Relaxed structures: Cmce BaSiN2(010) on R-3 MgTiO3(01-12)

2 cells of BaSiN2(010) on 3 of MgTiO3(01-12), with [100] along [01-1-1]; the film is strained by −0.1% and −2.7% in the plane and +1.4% along its normal. The learned potential PET-MAD placed the film on the substrate, for up to three pairs of terminations. DFT then relaxed up to 6 Å on each side of the interface, with the rest of the substrate held and the rest of the film rigid, and the same atoms of each slab alone.

The interface (32 Ba, 30 Mg, 64 N, 90 O, 32 Si and 30 Ti atoms), relaxed in r2SCAN+rVV10:
278
Lattice="0 5.4458 0 -15.1338 0 0 0 0 53.76" pbc="T T F"
O -10.795 3.89 6.509
O -5.751 3.89 6.509
O -0.706 3.89 6.509
O -11.695 1.094 6.634
O -6.65 1.094 6.634
O -1.605 1.094 6.634
Mg -12.48 2.95 6.939
Mg -7.435 2.95 6.939
Mg -2.391 2.95 6.939
Ti -10.278 0.079 7.034
Ti -5.234 0.079 7.034
Ti -0.189 0.079 7.034
O -14.071 1.642 7.504
O -9.027 1.642 7.504
O -3.982 1.642 7.504
O -13.549 4.521 7.656
O -8.505 4.521 7.656
O -3.46 4.521 7.656
Ti -12.718 0.558 8.387
Ti -7.674 0.558 8.387
Ti -2.629 0.558 8.387
Mg -15.068 3.153 8.399
Mg -10.023 3.153 8.399
Mg -4.978 3.153 8.399
O -10.93 5.251 8.756
O -5.886 5.251 8.756
O -0.841 5.251 8.756
O -11.895 2.476 8.878
O -6.851 2.476 8.878
O -1.806 2.476 8.878
O -13.325 0.663 10.142
O -8.28 0.663 10.142
O -3.236 0.663 10.142
O -14.285 3.347 10.279
O -9.241 3.347 10.279
O -4.196 3.347 10.279
Ti -12.599 2.595 10.575
Ti -7.554 2.595 10.575
Ti -2.51 2.595 10.575
Mg -10.093 5.286 10.595
Mg -5.049 5.286 10.595
Mg -0.004 5.286 10.595
O -11.623 3.998 11.314
O -6.578 3.998 11.314
O -1.534 3.998 11.314
O -11.073 1.432 11.4
O -6.029 1.432 11.4
O -0.984 1.432 11.4
Mg -12.611 0.131 12.125
Mg -7.567 0.131 12.125
Mg -2.522 0.131 12.125
Ti -10.089 2.844 12.131
Ti -5.045 2.844 12.131
Ti 0 2.844 12.131
O -13.453 2.078 12.42
O -8.409 2.078 12.42
O -3.364 2.078 12.42
O -14.437 4.775 12.535
O -9.393 4.775 12.535
O -4.348 4.775 12.535
O -10.786 2.989 13.86
O -5.741 2.989 13.86
O -0.697 2.989 13.86
O -11.77 0.241 13.975
O -6.725 0.241 13.975
O -1.68 0.241 13.975
Mg -12.611 2.188 14.27
Mg -7.567 2.188 14.27
Mg -2.522 2.188 14.27
Ti -10.089 4.92 14.264
Ti -5.045 4.92 14.264
Ti 0 4.92 14.264
O -14.15 0.886 14.994
O -9.105 0.886 14.994
O -4.061 0.886 14.994
O -13.595 3.769 15.092
O -8.551 3.769 15.092
O -3.506 3.769 15.092
Mg -10.089 2.467 15.817
Mg -5.045 2.467 15.817
Mg 0 2.467 15.817
Ti -12.611 5.181 15.823
Ti -7.567 5.181 15.823
Ti -2.522 5.181 15.823
O -10.931 4.414 16.111
O -5.886 4.414 16.111
O -0.842 4.414 16.111
O -11.915 1.666 16.227
O -6.87 1.666 16.227
O -1.826 1.666 16.227
O -13.308 5.325 17.551
O -8.263 5.325 17.551
O -3.219 5.325 17.551
O -14.292 2.578 17.666
O -9.247 2.578 17.666
O -4.203 2.578 17.666
Ti -12.611 1.811 17.955
Ti -7.567 1.811 17.955
Ti -2.522 1.811 17.955
Mg -10.089 4.525 17.961
Mg -5.045 4.525 17.961
Mg 0 4.525 17.961
O -11.628 3.212 18.665
O -6.579 3.219 18.673
O -1.526 3.219 18.699
O -11.079 0.634 18.767
O -6.03 0.657 18.768
O -0.973 0.659 18.791
Ti -10.075 2.027 19.454
Ti -5.038 2.068 19.531
Ti -0.028 2.068 19.545
Mg -12.616 4.808 19.486
Mg -7.533 4.813 19.486
Mg -2.518 4.82 19.536
O -13.469 1.31 19.833
O -8.401 1.309 19.81
O -3.344 1.305 19.816
O -9.374 3.974 19.881
O -14.407 4.009 19.991
O -4.285 3.953 20.02
O -10.86 2.183 21.134
O -5.727 2.222 21.188
O -0.717 2.228 21.26
O -6.658 4.91 21.327
O -11.806 4.836 21.353
O -1.598 4.907 21.361
Ti -10.055 4.058 21.58
Mg -12.693 1.503 21.712
Mg -7.459 1.485 21.696
Mg -2.676 1.556 21.734
Ti -14.988 4.141 21.743
Ti -4.858 3.966 21.83
O -9.159 0.069 22.201
O -4.005 0.055 22.38
O -8.62 2.964 22.463
O -14.146 0.158 22.583
O -13.633 3.038 22.636
O -3.477 3.065 22.733
Mg -10.113 1.626 22.89
Ti -7.467 4.511 22.882
Ti -12.359 4.57 23.149
Ti -2.343 4.667 23.05
Mg -0.094 1.801 23.194
O -10.946 3.497 23.43
O -0.891 3.633 23.538
O -11.755 0.775 23.571
O -6.121 3.515 23.552
O -7.256 0.673 23.742
O -1.753 0.845 23.657
Mg -6.271 1.982 24.817
Ba -2.864 2.218 25.705
Ba -10.742 2.202 25.911
Ba -0.03 4.943 25.855
Ba -7.7 4.902 26.176
N -5.292 0.901 26.486
N -7.73 2.208 26.631
N -2.717 4.976 26.603
N -0.292 2.252 26.675
N -12.877 3.595 26.666
N -5.267 3.574 26.676
N -10.343 4.94 26.701
N -12.891 0.866 26.848
Si -4.409 4.982 27.094
Si -13.758 2.253 27.242
Si -6.062 2.221 27.295
Si -12.011 4.936 27.252
Si -2.35 5.011 28.342
Si -8.218 2.192 28.352
Si -0.721 2.287 28.39
Si -9.905 4.918 28.403
N -4.05 5.051 28.839
N -9.033 0.833 28.947
N -9.005 3.571 28.938
N -1.536 0.918 28.984
N -6.53 2.168 28.959
N -14.178 2.317 28.968
N -1.549 3.651 28.982
N -11.564 4.889 28.993
Ba -11.498 2.21 29.698
Ba -3.85 2.273 29.706
Ba -6.627 4.94 29.746
Ba -14.262 5.001 29.683
Ba -7.677 2.255 31.636
Ba -0.111 2.255 31.636
Ba -10.448 4.962 31.637
Ba -2.881 4.962 31.637
N -12.847 0.888 32.385
N -5.281 0.888 32.385
N -10.326 2.248 32.412
N -2.759 2.248 32.412
N -12.846 3.61 32.383
N -5.279 3.61 32.383
N -7.8 4.966 32.412
N -0.233 4.966 32.412
Si -12.013 2.248 32.973
Si -4.446 2.248 32.973
Si -13.68 4.971 32.971
Si -6.113 4.971 32.971
Si -9.897 2.249 34.13
Si -2.33 2.249 34.13
Si -8.23 4.97 34.13
Si -0.664 4.97 34.13
N -9.063 0.887 34.718
N -1.496 0.887 34.718
N -11.582 2.248 34.691
N -4.015 2.248 34.691
N -9.063 3.609 34.719
N -1.496 3.609 34.719
N -14.11 4.972 34.688
N -6.544 4.972 34.688
Ba -14.232 2.24 35.465
Ba -6.665 2.24 35.465
Ba -11.462 4.984 35.465
Ba -3.895 4.984 35.465
Ba -10.448 2.24 37.399
Ba -2.881 2.24 37.399
Ba -7.677 4.978 37.398
Ba -0.111 4.978 37.398
N -12.846 0.887 38.146
N -5.279 0.887 38.146
N -12.847 3.611 38.148
N -5.281 3.611 38.148
N -7.8 2.243 38.174
N -0.233 2.243 38.174
N -10.326 4.971 38.175
N -2.759 4.971 38.175
Si -13.68 2.248 38.734
Si -6.113 2.248 38.734
Si -12.013 4.971 38.736
Si -4.446 4.971 38.736
Si -8.23 2.247 39.893
Si -0.664 2.247 39.893
Si -9.897 4.972 39.892
Si -2.33 4.972 39.892
N -9.063 0.886 40.482
N -1.496 0.886 40.482
N -14.11 2.249 40.451
N -6.544 2.249 40.451
N -9.063 3.609 40.48
N -1.496 3.609 40.48
N -11.582 4.97 40.453
N -4.015 4.97 40.453
Ba -11.462 2.261 41.228
Ba -3.895 2.261 41.228
Ba -14.232 4.963 41.228
Ba -6.665 4.963 41.228
Ba -7.687 2.248 43.155
Ba -0.12 2.248 43.155
Ba -10.429 4.976 43.156
Ba -2.862 4.976 43.156
N -12.839 0.888 43.864
N -5.272 0.888 43.864
N -10.339 2.253 43.938
N -2.772 2.253 43.938
N -12.846 3.61 43.86
N -5.279 3.61 43.86
N -7.776 4.975 43.937
N -0.209 4.975 43.937
Si -12.026 2.252 44.478
Si -4.46 2.252 44.478
Si -13.655 4.974 44.477
Si -6.088 4.974 44.477
Si -9.931 2.252 45.664
Si -2.364 2.252 45.664
Si -8.185 4.974 45.664
Si -0.618 4.974 45.664
N -9.059 0.889 46.19
N -1.492 0.889 46.19
N -11.626 2.252 46.207
N -4.059 2.252 46.207
N -9.058 3.613 46.194
N -1.491 3.613 46.194
N -14.056 4.972 46.205
N -6.489 4.972 46.205
Ba -14.391 2.251 47.01
Ba -6.824 2.251 47.01
Ba -11.286 4.973 47.017
Ba -3.719 4.973 47.017

The strained slab of Cmce BaSiN2(010) alone (32 Ba, 64 N and 32 Si atoms), relaxed in r2SCAN+rVV10:
128
Lattice="0 5.4458 0 -15.1338 0 0 0 0 34.56" pbc="T T F"
Ba -10.467 2.29 6.794
Ba -2.9 2.289 6.794
Ba -14.964 5.013 6.793
Ba -7.397 5.013 6.793
N -12.715 0.929 7.535
N -5.148 0.928 7.535
N -7.708 2.29 7.506
N -0.141 2.291 7.506
N -12.716 3.652 7.533
N -5.149 3.651 7.533
N -10.156 5.011 7.506
N -2.589 5.011 7.506
Si -13.584 2.291 8.052
Si -6.017 2.29 8.052
Si -11.847 5.012 8.053
Si -4.28 5.012 8.053
Si -8.112 2.289 9.234
Si -0.545 2.289 9.234
Si -9.753 5.011 9.234
Si -2.186 5.011 9.234
N -8.931 0.926 9.832
N -1.365 0.927 9.832
N -13.997 2.291 9.781
N -6.43 2.29 9.781
N -8.934 3.649 9.835
N -1.367 3.65 9.835
N -11.435 5.011 9.781
N -3.868 5.011 9.781
Ba -11.342 2.286 10.562
Ba -3.775 2.286 10.562
Ba -14.09 5.014 10.562
Ba -6.524 5.014 10.562
Ba -15.116 2.296 12.485
Ba -7.549 2.296 12.485
Ba -10.319 5.003 12.486
Ba -2.752 5.003 12.486
N -12.719 0.928 13.235
N -5.152 0.928 13.235
N -12.717 3.651 13.233
N -5.15 3.651 13.233
N -10.198 2.289 13.262
N -2.631 2.289 13.262
N -7.671 5.006 13.261
N -0.104 5.006 13.261
Si -11.884 2.289 13.823
Si -4.318 2.289 13.823
Si -13.552 5.012 13.821
Si -5.985 5.012 13.821
Si -9.768 2.289 14.979
Si -2.201 2.289 14.979
Si -8.102 5.011 14.98
Si -0.535 5.011 14.98
N -11.453 2.288 15.54
N -3.886 2.288 15.54
N -13.982 5.012 15.538
N -6.415 5.012 15.538
N -8.935 0.927 15.567
N -1.368 0.927 15.567
N -8.935 3.65 15.569
N -1.368 3.65 15.569
Ba -14.104 2.281 16.315
Ba -6.537 2.281 16.315
Ba -11.333 5.025 16.315
Ba -3.767 5.025 16.315
Ba -10.319 2.28 18.249
Ba -2.752 2.28 18.249
Ba -15.116 5.019 18.248
Ba -7.549 5.019 18.248
N -12.717 0.928 18.996
N -5.15 0.928 18.996
N -7.671 2.284 19.024
N -0.104 2.284 19.024
N -12.719 3.651 18.998
N -5.152 3.651 18.998
N -10.198 5.012 19.025
N -2.631 5.012 19.025
Si -13.552 2.289 19.583
Si -5.985 2.289 19.583
Si -11.884 5.012 19.585
Si -4.318 5.012 19.585
Si -8.102 2.288 20.743
Si -0.535 2.288 20.743
Si -9.768 5.012 20.742
Si -2.201 5.012 20.742
N -8.935 0.927 21.332
N -1.368 0.927 21.332
N -13.982 2.289 21.3
N -6.415 2.289 21.3
N -8.935 3.65 21.33
N -1.368 3.65 21.33
N -11.453 5.011 21.303
N -3.886 5.011 21.303
Ba -11.333 2.302 22.077
Ba -3.767 2.302 22.077
Ba -14.104 5.004 22.078
Ba -6.537 5.004 22.078
Ba -15.126 2.289 24.005
Ba -7.559 2.289 24.005
Ba -10.3 5.017 24.006
Ba -2.733 5.017 24.006
N -12.71 0.929 24.714
N -5.143 0.929 24.714
N -12.717 3.65 24.71
N -5.15 3.65 24.71
N -10.211 2.294 24.788
N -2.644 2.294 24.788
N -7.648 5.016 24.787
N -0.081 5.016 24.787
Si -11.898 2.292 25.328
Si -4.331 2.292 25.328
Si -13.527 5.014 25.327
Si -5.96 5.014 25.327
Si -9.802 2.293 26.513
Si -2.235 2.293 26.513
Si -8.057 5.014 26.513
Si -0.49 5.014 26.513
N -8.931 0.93 27.04
N -1.364 0.93 27.04
N -8.93 3.654 27.044
N -1.363 3.654 27.044
N -11.498 2.292 27.057
N -3.931 2.292 27.057
N -13.928 5.013 27.055
N -6.361 5.013 27.055
Ba -14.262 2.292 27.86
Ba -6.696 2.292 27.86
Ba -11.158 5.014 27.867
Ba -3.591 5.014 27.867
